Relaxed structures: Ta5Si

In Ta5Si, every Ta atom was replaced by Zr or Nb. Each began in the structure of Ta5Si, and the atoms and the lattice relaxed within its symmetry.

Ta5Si (Cmmm), relaxed in BEEF-vdW (VASP):
{"group": "Cmmm", "cell": {"a": 4.476, "b": 13.405, "c": 3.496}, "sites": [["Si", "2c", 0, 0.5, 0.5], ["Ta", "2a", 0, 0, 0], ["Ta", "4i", 0, 0.3384, 0], ["Ta", "4j", 0, 0.1619, 0.5]]}

Ta5Si (Cmmm), relaxed in HSE06 (our DFT code):
{"group": "Cmmm", "cell": {"a": 4.459, "b": 13.315, "c": 3.483}, "sites": [["Si", "2c", 0, 0.5, 0.5], ["Ta", "2a", 0, 0, 0], ["Ta", "4i", 0, 0.3387, 0], ["Ta", "4j", 0, 0.1612, 0.5]]}

Ta5Si (Cmmm), relaxed in rev-vdW-DF2 (CP2K):
{"group": "Cmmm", "cell": {"a": 4.457, "b": 13.362, "c": 3.467}, "sites": [["Si", "2c", 0, 0.5, 0.5], ["Ta", "2a", 0, 0, 0], ["Ta", "4i", 0, 0.3373, 0], ["Ta", "4j", 0, 0.1618, 0.5]]}

Zr5Si (Cmmm), relaxed in r2SCAN (our DFT code):
{"group": "Cmmm", "cell": {"a": 4.309, "b": 13.347, "c": 4.378}, "sites": [["Si", "2c", 0, 0.5, 0.5], ["Zr", "2a", 0, 0, 0], ["Zr", "4i", 0, 0.3393, 0], ["Zr", "4j", 0, 0.1557, 0.5]]}

Zr5Si (Cmmm), relaxed in PBEsol (our DFT code):
{"group": "Cmmm", "cell": {"a": 4.258, "b": 13.134, "c": 4.341}, "sites": [["Si", "2c", 0, 0.5, 0.5], ["Zr", "2a", 0, 0, 0], ["Zr", "4i", 0, 0.3398, 0], ["Zr", "4j", 0, 0.1548, 0.5]]}

Zr5Si (Cmmm), relaxed in BEEF-vdW (VASP):
{"group": "Cmmm", "cell": {"a": 4.311, "b": 13.323, "c": 4.4}, "sites": [["Si", "2c", 0, 0.5, 0.5], ["Zr", "2a", 0, 0, 0], ["Zr", "4i", 0, 0.3393, 0], ["Zr", "4j", 0, 0.1556, 0.5]]}

Zr5Si (Cmmm), relaxed in HSE06 (our DFT code):
{"group": "Cmmm", "cell": {"a": 4.309, "b": 13.255, "c": 4.388}, "sites": [["Si", "2c", 0, 0.5, 0.5], ["Zr", "2a", 0, 0, 0], ["Zr", "4i", 0, 0.3383, 0], ["Zr", "4j", 0, 0.156, 0.5]]}

Nb5Si (Cmmm), relaxed in r2SCAN (our DFT code):
{"group": "Cmmm", "cell": {"a": 4.37, "b": 13.576, "c": 3.48}, "sites": [["Nb", "2a", 0, 0, 0], ["Nb", "4i", 0, 0.3366, 0], ["Nb", "4j", 0, 0.1586, 0.5], ["Si", "2c", 0, 0.5, 0.5]]}

Nb5Si (Cmmm), relaxed in PBEsol (our DFT code):
{"group": "Cmmm", "cell": {"a": 4.352, "b": 13.475, "c": 3.429}, "sites": [["Nb", "2a", 0, 0, 0], ["Nb", "4i", 0, 0.3356, 0], ["Nb", "4j", 0, 0.1595, 0.5], ["Si", "2c", 0, 0.5, 0.5]]}

Nb5Si (Cmmm), relaxed in BEEF-vdW (VASP):
{"group": "Cmmm", "cell": {"a": 4.4, "b": 13.578, "c": 3.479}, "sites": [["Nb", "2a", 0, 0, 0], ["Nb", "4i", 0, 0.3365, 0], ["Nb", "4j", 0, 0.1595, 0.5], ["Si", "2c", 0, 0.5, 0.5]]}

Nb5Si (Cmmm), relaxed in HSE06 (our DFT code):
{"group": "Cmmm", "cell": {"a": 4.353, "b": 13.537, "c": 3.47}, "sites": [["Nb", "2a", 0, 0, 0], ["Nb", "4i", 0, 0.3372, 0], ["Nb", "4j", 0, 0.1583, 0.5], ["Si", "2c", 0, 0.5, 0.5]]}

Nb5Si (Cmmm), relaxed in rev-vdW-DF2 (CP2K):
{"group": "Cmmm", "cell": {"a": 4.397, "b": 13.568, "c": 3.442}, "sites": [["Nb", "2a", 0, 0, 0], ["Nb", "4i", 0, 0.335, 0], ["Nb", "4j", 0, 0.1599, 0.5], ["Si", "2c", 0, 0.5, 0.5]]}

Zr5Si (Cmmm), held on the lattice of Ta5Si, relaxed in r2SCAN (our DFT code):
{"group": "Cmmm", "cell": {"a": 4.442, "b": 13.344, "c": 3.483}, "sites": [["Si", "2c", 0, 0.5, 0.5], ["Zr", "2a", 0, 0, 0], ["Zr", "4i", 0, 0.3432, 0], ["Zr", "4j", 0, 0.1639, 0.5]]}

Zr5Si (Cmmm), held on the lattice of Ta5Si, relaxed in PBEsol (our DFT code):
{"group": "Cmmm", "cell": {"a": 4.419, "b": 13.3, "c": 3.449}, "sites": [["Si", "2c", 0, 0.5, 0.5], ["Zr", "2a", 0, 0, 0], ["Zr", "4i", 0, 0.3409, 0], ["Zr", "4j", 0, 0.1622, 0.5]]}

Zr5Si (Cmmm), held on the lattice of Ta5Si, relaxed in BEEF-vdW (VASP):
{"group": "Cmmm", "cell": {"a": 4.476, "b": 13.405, "c": 3.496}, "sites": [["Si", "2c", 0, 0.5, 0.5], ["Zr", "2a", 0, 0, 0], ["Zr", "4i", 0, 0.3446, 0], ["Zr", "4j", 0, 0.1653, 0.5]]}

Zr5Si (Cmmm), held on the lattice of Ta5Si, relaxed in HSE06 (our DFT code):
{"group": "Cmmm", "cell": {"a": 4.459, "b": 13.315, "c": 3.483}, "sites": [["Si", "2c", 0, 0.5, 0.5], ["Zr", "2a", 0, 0, 0], ["Zr", "4i", 0, 0.3451, 0], ["Zr", "4j", 0, 0.1666, 0.5]]}
